Relaxed structures from a DFT study of these cases:
- MoO2Cl2 adsorbed on a full inhibitor layer of bis(dimethylamino)dimethylsilane (bound by SiMe2(NMe2)2 + H* → SiC4H12N* + C2H7N; 2.0 per nm²) on β-Si3N4(0001) with 6.0 OH and 6.0 NH per nm²
- the reaction O-H* + MoO2Cl2 → O-MoO2Cl* + HCl at a full inhibitor layer of bis(dimethylamino)dimethylsilane (bound by SiMe2(NMe2)2 + H* → SiC4H12N* + C2H7N; 2.0 per nm²) on β-Si3N4(0001) with 6.0 OH and 6.0 NH per nm²
- the reaction O-[C4H12NSi]* + MoO2Cl2 → O-MoOCl2(O[C4H12NSi])* at a full inhibitor layer of bis(dimethylamino)dimethylsilane (bound by SiMe2(NMe2)2 + H* → SiC4H12N* + C2H7N; 2.0 per nm²) on β-Si3N4(0001) with 6.0 OH and 6.0 NH per nm²
- MoO2Cl2 adsorbed on a full inhibitor layer of bis(dimethylamino)dimethylsilane (bound by SiMe2(NMe2)2 + H* → SiC4H12N* + C2H7N; 2.0 per nm²), less one molecule per cell, on β-Si3N4(0001) with 6.0 OH and 6.0 NH per nm²
- the reaction O-H* + MoO2Cl2 → O-MoO2Cl* + HCl at a full inhibitor layer of bis(dimethylamino)dimethylsilane (bound by SiMe2(NMe2)2 + H* → SiC4H12N* + C2H7N; 2.0 per nm²), less one molecule per cell, on β-Si3N4(0001) with 6.0 OH and 6.0 NH per nm²
- the reaction O-[C4H12NSi]* + MoO2Cl2 → O-MoOCl2(O[C4H12NSi])* at a full inhibitor layer of bis(dimethylamino)dimethylsilane (bound by SiMe2(NMe2)2 + H* → SiC4H12N* + C2H7N; 2.0 per nm²), less one molecule per cell, on β-Si3N4(0001) with 6.0 OH and 6.0 NH per nm²

They can include metastable forms and reference structures, such as a clean host or a free molecule. Learned potentials proposed many of the starting structures, and made any amorphous part.

A slab (C12Cl2H69MoN63O11Si48), relaxed in r2SCAN+rVV10 with the first 60 atoms held:
206
Lattice="13.1581 0 0 -6.5791 11.3953 0 0 0 30" pbc="T T F"
H 10.907 0.976 6
H 6.859 1.361 6
H 1.971 1.461 6
H 4.328 4.775 6
H 0.28 5.159 6
H 8.55 5.26 6
H -2.251 8.573 6
H 6.859 8.958 6
H 1.971 9.058 6
H 4.546 1.866 6.36
H -0.657 2.727 6.36
H 9.269 3.005 6.359
H -2.033 5.664 6.36
H 5.922 6.525 6.36
H 2.689 6.803 6.359
H 4.546 9.463 6.36
H -0.657 10.323 6.36
H -3.89 10.602 6.359
N 8.772 0 7.197
Si 10.487 0.212 7.197
Si 7.731 1.379 7.197
Si 1.52 2.207 7.197
N -0.203 2.392 7.197
N 4.609 2.426 7.197
N 8.752 2.779 7.197
N 2.193 3.798 7.197
Si 3.908 4.011 7.197
Si 1.152 5.177 7.197
Si 8.099 6.006 7.197
N -1.97 6.225 7.197
N 6.376 6.191 7.197
N 2.173 6.577 7.197
N -4.386 7.597 7.197
Si -2.672 7.809 7.197
Si 7.731 8.975 7.197
Si 1.52 9.804 7.197
N -0.203 9.989 7.197
N 4.609 10.023 7.197
N -4.406 10.375 7.197
N 4.386 0 8.649
N 10.985 1.02 8.649
N 1.97 1.372 8.649
N 6.783 1.406 8.649
Si 5.059 1.591 8.649
Si -1.152 2.42 8.649
Si 9.251 3.586 8.649
N -2.193 3.799 8.649
N 4.406 4.818 8.649
N 0.203 5.205 8.649
N 8.549 5.171 8.649
Si -1.52 5.389 8.649
Si 5.427 6.218 8.649
Si 2.672 7.384 8.649
N 4.386 7.597 8.649
N -2.173 8.617 8.649
N 1.97 8.969 8.649
N 6.782 9.003 8.649
Si 5.059 9.188 8.649
Si -1.152 10.017 8.649
Si -3.908 11.183 8.649
N 8.772 0.002 10.115
Si 10.493 0.2 10.103
Si 7.742 1.39 10.094
Si 1.507 2.211 10.095
N -0.219 2.393 10.099
N 4.618 2.412 10.1
N 8.765 2.791 10.095
N 2.193 3.801 10.123
Si 3.912 3.998 10.101
Si 1.159 5.192 10.1
Si 8.083 6.007 10.096
N -1.963 6.207 10.104
N 6.356 6.189 10.1
N 2.186 6.589 10.098
N 8.768 7.596 10.119
Si -2.67 7.794 10.102
Si 7.736 8.986 10.1
Si 1.511 9.807 10.095
N -0.217 9.984 10.097
N 4.62 10.009 10.104
N -4.397 10.386 10.092
N 1.976 1.385 11.536
N 6.801 1.425 11.544
N 8.536 5.178 11.541
N 1.979 8.987 11.538
Si -3.907 11.199 11.546
N 10.983 1 11.559
Si 5.084 1.568 11.551
Si -1.158 2.399 11.566
Si 9.247 3.603 11.555
N 4.411 4.793 11.566
N 0.222 5.226 11.554
Si -1.499 5.381 11.57
Si 5.419 6.207 11.569
Si 2.669 7.406 11.556
N -2.181 8.589 11.56
N 6.799 9.027 11.555
Si 5.078 9.186 11.573
Si -1.16 9.987 11.56
N -2.19 11.383 11.645
N -2.192 3.794 11.665
N 4.387 7.598 11.656
N -0.13 2.399 12.923
N 6.421 6.205 12.941
N 2.18 6.524 12.949
N -0.142 9.99 12.916
N -4.388 10.325 12.949
Si 10.486 0.228 13.031
Si 7.727 1.341 13.009
Si 1.547 2.211 13.004
N 4.572 2.416 12.966
N 8.752 2.727 12.956
Si 3.902 3.987 13.002
Si 1.152 5.15 13.023
Si 8.103 6.01 13.006
N -2.008 6.237 12.988
Si -2.685 7.817 13.028
Si 7.733 8.95 13.017
Si 1.538 9.816 13
N 4.584 10.047 12.989
N 8.771 7.586 13.149
N 2.204 11.393 13.145
N 2.208 3.794 13.16
H 4.097 1.791 13.616
H 9.532 2.637 13.604
H -2.504 5.609 13.623
H -3.606 10.242 13.595
H 2.895 6.579 13.672
H 5.995 6.651 13.75
H 4.138 9.423 13.663
H -0.578 2.728 13.768
H -0.611 10.232 13.779
H 1.892 0.415 14.186
H 6.03 1.986 14.221
H 8.425 4.193 14.15
H -0.579 5.763 14.173
O 10.955 1.133 14.294
O 2.079 1.365 14.305
O 6.766 1.359 14.331
O 8.619 5.14 14.295
O 0.181 5.173 14.334
H 1.79 8.08 14.324
O -2.216 8.699 14.308
O 2.024 9.018 14.337
H 6.058 9.591 14.285
O 4.448 4.697 14.392
O 6.816 8.99 14.364
Cl 4.357 7.301 15.496
Si 11.01 1.186 15.955
H 0.317 1.621 16.027
H -0.602 3.117 16.033
Si -2.38 8.67 15.972
H -4.514 9.936 15.953
H -3.125 11.025 15.956
H 8.581 1.746 16.066
H -2.616 5.209 16.116
H 9.582 3.195 16.161
Mo 4.143 5.053 16.196
H -0.214 9.835 16.205
H 0.015 8.1 16.287
C -0.591 2.09 16.413
O 2.522 4.725 16.362
H 8.286 6.18 16.427
C -3.516 10.092 16.372
C 9.506 2.151 16.48
H 2.311 10.809 16.517
H 6.478 1.05 16.61
H -1.209 6.189 16.561
N -3.049 7.222 16.579
C -0.647 8.912 16.598
N 4.404 11.012 16.649
H 8.117 7.914 16.674
O 5.06 3.585 16.798
C -2.266 6.017 16.772
C 8.713 7.044 16.946
H 6.486 10.854 16.917
H 3.165 9.338 16.953
H 5.601 9.334 17.077
C 3.15 10.422 17.095
C 5.562 10.408 17.287
H 5.004 0.445 17.365
C 5.914 1.019 17.544
H -0.5 2.152 17.501
H -3.629 10.228 17.451
H 9.417 2.148 17.57
H -0.619 8.967 17.689
H 3.018 1.679 17.816
H -2.344 5.657 17.807
H 8.61 6.878 18.028
H 7.73 3.74 18.13
Si 5.529 2.708 18.188
H 2.964 10.622 18.162
H 6.502 0.473 18.286
Cl 4.58 6.035 18.293
H 5.536 10.532 18.38
H 2.193 2.987 18.666
C 2.918 2.171 18.786
C 7.004 3.554 18.924
N 4.198 2.673 19.256
H 6.759 4.511 19.382
H 2.497 1.445 19.492
H 7.484 2.916 19.67
H 3.409 4.235 20.441
C 4.094 3.382 20.514
H 5.067 3.756 20.828
H 3.718 2.711 21.296

A slab (C8Cl2H58MoN62O11Si47), relaxed in r2SCAN+rVV10 with the first 60 atoms held:
189
Lattice="13.1581 0 0 -6.5791 11.3953 0 0 0 27.5" pbc="T T F"
H 10.907 0.976 6
H 6.859 1.361 6
H 1.971 1.461 6
H 4.328 4.775 6
H 0.28 5.159 6
H 8.55 5.26 6
H -2.251 8.573 6
H 6.859 8.958 6
H 1.971 9.058 6
H 4.546 1.866 6.36
H -0.657 2.727 6.36
H 9.269 3.005 6.359
H -2.033 5.664 6.36
H 5.922 6.525 6.36
H 2.689 6.803 6.359
H 4.546 9.463 6.36
H -0.657 10.323 6.36
H -3.89 10.602 6.359
N 8.772 0 7.197
Si 10.487 0.212 7.197
Si 7.731 1.379 7.197
Si 1.52 2.207 7.197
N -0.203 2.392 7.197
N 4.609 2.426 7.197
N 8.752 2.779 7.197
N 2.193 3.798 7.197
Si 3.908 4.011 7.197
Si 1.152 5.177 7.197
Si 8.099 6.006 7.197
N -1.97 6.225 7.197
N 6.376 6.191 7.197
N 2.173 6.577 7.197
N -4.386 7.597 7.197
Si -2.672 7.809 7.197
Si 7.731 8.975 7.197
Si 1.52 9.804 7.197
N -0.203 9.989 7.197
N 4.609 10.023 7.197
N -4.406 10.375 7.197
N 4.386 0 8.649
N 10.985 1.02 8.649
N 1.97 1.372 8.649
N 6.783 1.406 8.649
Si 5.059 1.591 8.649
Si -1.152 2.42 8.649
Si 9.251 3.586 8.649
N -2.193 3.799 8.649
N 4.406 4.818 8.649
N 0.203 5.205 8.649
N 8.549 5.171 8.649
Si -1.52 5.389 8.649
Si 5.427 6.218 8.649
Si 2.672 7.384 8.649
N 4.386 7.597 8.649
N -2.173 8.617 8.649
N 1.97 8.969 8.649
N 6.782 9.003 8.649
Si 5.059 9.188 8.649
Si -1.152 10.017 8.649
Si -3.908 11.183 8.649
N 8.769 0.003 10.108
Si 10.49 0.198 10.096
Si 7.737 1.392 10.093
Si 1.509 2.209 10.096
N -0.219 2.382 10.097
N 4.613 2.414 10.1
N 8.756 2.795 10.098
N 2.193 3.797 10.113
Si 3.91 4.004 10.105
Si 1.159 5.184 10.097
Si 8.085 6.009 10.097
N -1.961 6.207 10.099
N 6.36 6.196 10.1
N 2.177 6.59 10.097
N -4.382 7.599 10.125
Si -2.664 7.791 10.092
Si 7.737 8.986 10.106
Si 1.513 9.808 10.096
N -0.217 10 10.1
N 4.618 10.007 10.102
N -4.389 10.385 10.102
N 10.963 1.005 11.546
N 1.972 1.383 11.541
N 6.788 1.427 11.542
N 0.212 5.186 11.538
N 8.556 5.191 11.541
N -2.15 8.594 11.547
N 1.944 8.979 11.549
Si -1.165 10.018 11.548
Si 5.067 1.606 11.569
Si -1.16 2.39 11.56
Si 9.246 3.611 11.553
N 4.401 4.803 11.558
Si -1.498 5.361 11.553
Si 5.413 6.207 11.567
Si 2.655 7.394 11.567
N 6.804 9.014 11.564
Si 5.079 9.178 11.57
Si -3.917 11.201 11.565
N 4.388 0.006 11.675
N 10.963 3.781 11.654
N 4.376 7.597 11.655
N -0.147 2.378 12.925
N 6.447 6.217 12.918
N 2.113 6.522 12.926
N 4.56 10.055 12.947
Si 10.463 0.218 13.001
Si 7.73 1.368 12.995
Si 1.536 2.213 13.006
N 4.574 2.464 12.988
N 8.747 2.746 12.965
Si 3.889 4.053 13.038
Si 1.132 5.135 13.014
Si 8.122 6.015 13.014
N -2.012 6.221 12.95
Si -2.683 7.784 12.977
Si 7.714 8.952 13.047
Si 1.551 9.806 13.011
N -0.187 10.005 13.004
N -4.407 10.328 12.971
N 8.753 0.004 13.098
N 2.192 3.787 13.147
N -4.364 7.602 13.18
H 4.083 1.842 13.632
H 9.527 2.652 13.614
H -2.439 5.608 13.644
H -0.422 10.821 13.578
H 4.357 9.449 13.734
H -3.664 10.291 13.667
H -0.587 2.76 13.753
H 5.965 6.412 13.786
H 2.593 6.788 13.776
H -1.165 9.129 13.863
H 1.838 0.436 14.243
H 5.998 1.931 14.2
H 8.422 4.218 14.189
O -2.021 8.673 14.229
O 10.906 1.089 14.296
O 6.743 1.309 14.299
O 2.049 1.38 14.323
O 4.389 4.917 14.31
O 8.621 5.162 14.314
O 2.071 8.999 14.33
O 0.194 5.096 14.352
H -0.519 5.749 14.357
O 6.796 8.935 14.389
H 6.323 9.741 14.672
H 1.391 8.619 14.912
Si 11.177 0.926 15.921
H 0.065 2.336 15.934
O -2.243 6.628 15.931
Si 4.282 5.021 15.971
H 1.936 5.891 15.979
H 6.144 6.659 16.002
H 3.136 7.189 15.96
O -0.056 8.325 15.958
H 3.654 9.643 16
H -1.394 3.298 16.18
N 5.408 10.805 16.229
H 8.821 0.246 16.307
H 4.718 1.573 16.267
H 6.763 5.045 16.267
C -0.909 2.349 16.427
H 5.957 2.832 16.421
C 2.906 6.203 16.375
Mo -1.699 8.163 16.366
H 5.111 8.732 16.421
C 5.928 5.708 16.499
Cl -3.083 10.032 16.512
H 9.048 1.968 16.576
C 4.567 9.665 16.597
H 0.734 0.204 16.678
C 9.504 0.985 16.731
H 2.369 2.157 16.698
N 3.983 3.507 16.703
C 5.002 2.483 16.815
H 7.168 9.853 16.861
C 6.647 10.802 17.007
H 1.938 3.829 17.073
C 2.702 3.065 17.216
H -0.731 2.346 17.505
H 2.802 6.328 17.456
H 5.937 5.894 17.576
H 4.278 9.685 17.658
H 9.562 0.816 17.809
H 5.161 2.191 17.862
H 6.465 10.924 18.085
H 2.767 2.839 18.289
Cl -1.582 7.974 18.626

A slab (C8Cl2H58MoN62O11Si47), relaxed in r2SCAN+rVV10 with the first 60 atoms held:
189
Lattice="13.1581 0 0 -6.5791 11.3953 0 0 0 27.5" pbc="T T F"
H 10.907 0.976 6
H 6.859 1.361 6
H 1.971 1.461 6
H 4.328 4.775 6
H 0.28 5.159 6
H 8.55 5.26 6
H -2.251 8.573 6
H 6.859 8.958 6
H 1.971 9.058 6
H 4.546 1.866 6.36
H -0.657 2.727 6.36
H 9.269 3.005 6.359
H -2.033 5.664 6.36
H 5.922 6.525 6.36
H 2.689 6.803 6.359
H 4.546 9.463 6.36
H -0.657 10.323 6.36
H -3.89 10.602 6.359
N 8.772 0 7.197
Si 10.487 0.212 7.197
Si 7.731 1.379 7.197
Si 1.52 2.207 7.197
N -0.203 2.392 7.197
N 4.609 2.426 7.197
N 8.752 2.779 7.197
N 2.193 3.798 7.197
Si 3.908 4.011 7.197
Si 1.152 5.177 7.197
Si 8.099 6.006 7.197
N -1.97 6.225 7.197
N 6.376 6.191 7.197
N 2.173 6.577 7.197
N -4.386 7.597 7.197
Si -2.672 7.809 7.197
Si 7.731 8.975 7.197
Si 1.52 9.804 7.197
N -0.203 9.989 7.197
N 4.609 10.023 7.197
N -4.406 10.375 7.197
N 4.386 0 8.649
N 10.985 1.02 8.649
N 1.97 1.372 8.649
N 6.783 1.406 8.649
Si 5.059 1.591 8.649
Si -1.152 2.42 8.649
Si 9.251 3.586 8.649
N -2.193 3.799 8.649
N 4.406 4.818 8.649
N 0.203 5.205 8.649
N 8.549 5.171 8.649
Si -1.52 5.389 8.649
Si 5.427 6.218 8.649
Si 2.672 7.384 8.649
N 4.386 7.597 8.649
N -2.173 8.617 8.649
N 1.97 8.969 8.649
N 6.782 9.003 8.649
Si 5.059 9.188 8.649
Si -1.152 10.017 8.649
Si -3.908 11.183 8.649
Si 10.488 0.196 10.097
Si 7.736 1.389 10.097
Si 1.508 2.212 10.095
N -0.219 2.388 10.096
N 4.616 2.413 10.103
N 8.756 2.792 10.097
N 2.192 3.801 10.116
Si 3.911 4.002 10.105
Si 1.161 5.19 10.097
Si 8.087 6.009 10.096
N -1.961 6.208 10.098
N 6.361 6.192 10.099
N 2.185 6.59 10.097
N -4.381 7.598 10.122
Si -2.663 7.792 10.094
Si 7.74 8.986 10.104
Si 1.505 9.804 10.096
N -0.221 9.999 10.099
N 4.618 10.006 10.103
N -4.391 10.387 10.102
N 2.188 11.393 10.116
N 10.962 1.006 11.547
N 1.97 1.39 11.541
N 0.218 5.225 11.546
N 8.553 5.188 11.54
N 1.931 8.966 11.547
N 6.793 1.425 11.552
Si 5.07 1.599 11.573
Si -1.165 2.394 11.556
Si 9.247 3.609 11.551
N 10.963 3.787 11.648
N 4.404 4.798 11.562
Si -1.499 5.367 11.553
Si 5.422 6.2 11.569
Si 2.668 7.399 11.562
N -2.15 8.59 11.552
N 6.809 9.011 11.56
Si 5.088 9.179 11.57
Si -1.169 10.016 11.552
Si -3.921 11.205 11.564
N 4.383 0.005 11.667
N 4.386 7.593 11.661
N -0.15 2.403 12.916
N 6.452 6.209 12.924
N 4.565 10.056 12.94
Si 10.47 0.215 13.005
Si 7.732 1.363 13.009
Si 1.53 2.224 13.001
N 4.574 2.451 12.994
N 8.758 2.738 12.964
Si 3.899 4.034 13.037
Si 1.141 5.145 13.015
Si 8.13 6.02 13.011
N -2.019 6.217 12.956
N 2.161 6.532 12.962
Si -2.682 7.789 12.991
Si 7.716 8.958 13.048
Si 1.545 9.809 13.011
N -0.182 10.011 12.986
N -4.414 10.336 12.969
N 2.196 3.798 13.145
N 2.182 11.392 13.13
N -4.364 7.606 13.173
H 9.54 2.644 13.61
H -2.48 5.593 13.617
H 2.926 6.465 13.63
H -0.453 10.781 13.604
H 4.113 1.825 13.657
H 4.349 9.447 13.721
H -3.68 10.359 13.676
H -0.597 2.755 13.753
H 5.99 6.494 13.778
H -1.132 9.031 13.911
H 8.458 4.221 14.179
H 1.845 0.462 14.269
O 10.928 1.083 14.299
O 6.77 1.316 14.328
O 2.016 1.413 14.333
H 6.019 1.93 14.263
O 4.369 4.935 14.299
O 0.186 5.141 14.341
O 8.657 5.166 14.305
H -0.531 5.79 14.274
H 1.815 8.04 14.272
O -1.991 8.613 14.261
O 2.033 8.984 14.331
O 6.765 8.922 14.362
H 6.325 9.735 14.682
O -2.472 10.963 15.325
Si 11.248 0.917 15.915
H 0.172 2.277 15.908
Si 4.369 4.973 15.97
H 6.099 6.746 16.013
H 3.694 9.659 16.003
H -1.263 3.282 16.121
H 6.857 5.174 16.091
H 1.978 5.708 16.053
H 3.094 7.076 16.091
O -3.867 8.708 16.135
N 5.476 10.789 16.203
Mo -2.422 9.555 16.279
H 8.901 0.254 16.391
C -0.805 2.326 16.393
C 5.994 5.743 16.439
H 5.142 8.721 16.397
C 2.934 6.056 16.454
H 0.816 0.166 16.638
H 5.233 1.577 16.607
H 9.148 1.978 16.629
C 4.618 9.663 16.583
H 2.817 1.85 16.72
H 6.278 3.001 16.672
N 4.213 3.421 16.666
Cl -0.43 8.473 16.705
C 9.604 0.995 16.779
H 2.111 3.465 16.752
H 7.219 9.818 16.857
C 5.338 2.582 17.034
C 6.717 10.78 16.984
C 2.948 2.865 17.111
H -0.638 2.343 17.473
H 6.072 5.842 17.524
H 2.837 6.115 17.541
H 4.348 9.689 17.649
H 9.702 0.838 17.856
H 5.414 2.469 18.124
H 6.538 10.929 18.058
H 2.897 2.818 18.208
Cl -2.608 10.437 18.365

A slab (C8Cl2H58MoN62O11Si47), relaxed in r2SCAN+rVV10 with the first 60 atoms held:
189
Lattice="13.1581 0 0 -6.5791 11.3953 0 0 0 27.5" pbc="T T F"
H 10.907 0.976 6
H 6.859 1.361 6
H 1.971 1.461 6
H 4.328 4.775 6
H 0.28 5.159 6
H 8.55 5.26 6
H -2.251 8.573 6
H 6.859 8.958 6
H 1.971 9.058 6
H 4.546 1.866 6.36
H -0.657 2.727 6.36
H 9.269 3.005 6.359
H -2.033 5.664 6.36
H 5.922 6.525 6.36
H 2.689 6.803 6.359
H 4.546 9.463 6.36
H -0.657 10.323 6.36
H -3.89 10.602 6.359
N 8.772 0 7.197
Si 10.487 0.212 7.197
Si 7.731 1.379 7.197
Si 1.52 2.207 7.197
N -0.203 2.392 7.197
N 4.609 2.426 7.197
N 8.752 2.779 7.197
N 2.193 3.798 7.197
Si 3.908 4.011 7.197
Si 1.152 5.177 7.197
Si 8.099 6.006 7.197
N -1.97 6.225 7.197
N 6.376 6.191 7.197
N 2.173 6.577 7.197
N -4.386 7.597 7.197
Si -2.672 7.809 7.197
Si 7.731 8.975 7.197
Si 1.52 9.804 7.197
N -0.203 9.989 7.197
N 4.609 10.023 7.197
N -4.406 10.375 7.197
N 4.386 0 8.649
N 10.985 1.02 8.649
N 1.97 1.372 8.649
N 6.783 1.406 8.649
Si 5.059 1.591 8.649
Si -1.152 2.42 8.649
Si 9.251 3.586 8.649
N -2.193 3.799 8.649
N 4.406 4.818 8.649
N 0.203 5.205 8.649
N 8.549 5.171 8.649
Si -1.52 5.389 8.649
Si 5.427 6.218 8.649
Si 2.672 7.384 8.649
N 4.386 7.597 8.649
N -2.173 8.617 8.649
N 1.97 8.969 8.649
N 6.782 9.003 8.649
Si 5.059 9.188 8.649
Si -1.152 10.017 8.649
Si -3.908 11.183 8.649
N 8.77 0.001 10.11
Si 10.489 0.199 10.096
Si 7.738 1.389 10.099
Si 1.506 2.209 10.095
N -0.22 2.384 10.096
N 4.618 2.416 10.097
N 8.753 2.796 10.101
N 2.192 3.797 10.116
Si 3.91 4.004 10.102
Si 1.16 5.186 10.099
Si 8.082 6.009 10.097
N -1.962 6.207 10.099
N 6.358 6.197 10.1
N 2.177 6.593 10.1
N -4.383 7.599 10.13
Si -2.665 7.791 10.092
Si 7.737 8.988 10.108
Si 1.513 9.808 10.097
N -0.216 9.997 10.1
N 4.621 10.011 10.103
N -4.387 10.383 10.102
N 10.96 1.01 11.547
N 1.964 1.377 11.537
N 0.213 5.192 11.542
N 8.543 5.19 11.546
N -2.151 8.593 11.55
Si -1.164 10.016 11.549
N 6.794 1.416 11.554
Si 5.074 1.604 11.565
Si -1.163 2.394 11.559
Si 9.241 3.612 11.557
N 4.393 4.813 11.553
Si -1.497 5.361 11.553
Si 5.409 6.213 11.566
Si 2.655 7.399 11.57
N 1.943 8.982 11.553
N 6.806 9.022 11.569
Si 5.08 9.186 11.573
Si -3.912 11.203 11.562
N 4.391 0.004 11.669
N 10.959 3.784 11.656
N 4.377 7.605 11.659
N -0.145 2.391 12.918
N 4.569 2.472 12.943
N -2.018 6.219 12.95
N 6.438 6.231 12.923
N 2.123 6.522 12.931
N 4.557 10.065 12.95
Si 10.458 0.228 13.004
Si 7.715 1.383 13.024
Si 1.539 2.213 12.999
N 8.74 2.759 12.981
Si 3.888 4.036 13.018
Si 1.136 5.14 13.02
Si 8.115 6.021 13.015
Si -2.686 7.781 12.977
Si 1.551 9.816 13.014
N -0.188 10.007 13.009
N -4.396 10.329 12.972
N 8.749 0.015 13.1
N 2.19 3.789 13.148
Si 7.717 8.961 13.051
N -4.367 7.605 13.189
H 9.527 2.652 13.619
H -2.436 5.603 13.645
H -0.436 10.817 13.584
H 4.29 1.856 13.7
H -0.573 2.802 13.739
H 4.36 9.457 13.737
H -3.647 10.287 13.66
H 5.98 6.552 13.766
H 2.613 6.781 13.779
H -1.162 9.113 13.874
H 1.822 0.421 14.214
H 8.429 4.214 14.163
O -2.016 8.659 14.238
O 10.907 1.104 14.298
O 2.017 1.368 14.321
O 4.387 4.86 14.322
O 8.606 5.161 14.318
O 2.067 9.001 14.331
O 6.784 1.296 14.361
O 0.203 5.108 14.36
H -0.506 5.763 14.374
O 6.797 8.949 14.393
H 6.285 2.075 14.693
H 6.349 9.763 14.697
H 1.383 8.633 14.913
H 3.574 2.077 15.849
Si 11.32 1.011 15.893
H 0.335 2.24 15.854
Si 4.718 4.671 15.922
O -2.167 6.556 15.905
H 3.627 9.833 15.885
H -1.042 3.338 15.985
H 6.944 5.788 15.96
H 5.622 6.943 16.031
O -0.064 8.36 15.983
N 5.409 3.083 16.2
N 5.461 10.845 16.206
H 4.931 1.032 16.286
C -0.65 2.369 16.307
H 2.334 4.219 16.435
C 5.958 5.968 16.391
Mo -1.702 8.109 16.365
H 4.977 8.807 16.383
H 8.949 0.56 16.465
C 4.46 2.002 16.48
C 4.507 9.783 16.529
Cl -3.213 9.865 16.541
H 9.374 2.252 16.711
H 2.735 5.903 16.732
H 0.791 0.12 16.8
C 9.732 1.227 16.835
H 7.327 3.708 16.823
C 3.108 4.879 16.833
H 6.996 1.983 17.012
H 7.088 9.785 17.004
C 6.561 2.982 17.096
C 6.626 10.773 17.088
H -0.515 2.429 17.391
H 4.129 2.003 17.53
H 6.069 6.042 17.476
H 4.165 9.835 17.574
H 9.857 1.05 17.907
H 3.216 4.673 17.902
H 6.364 10.932 18.145
H 6.291 3.141 18.151
Cl -1.595 7.896 18.624
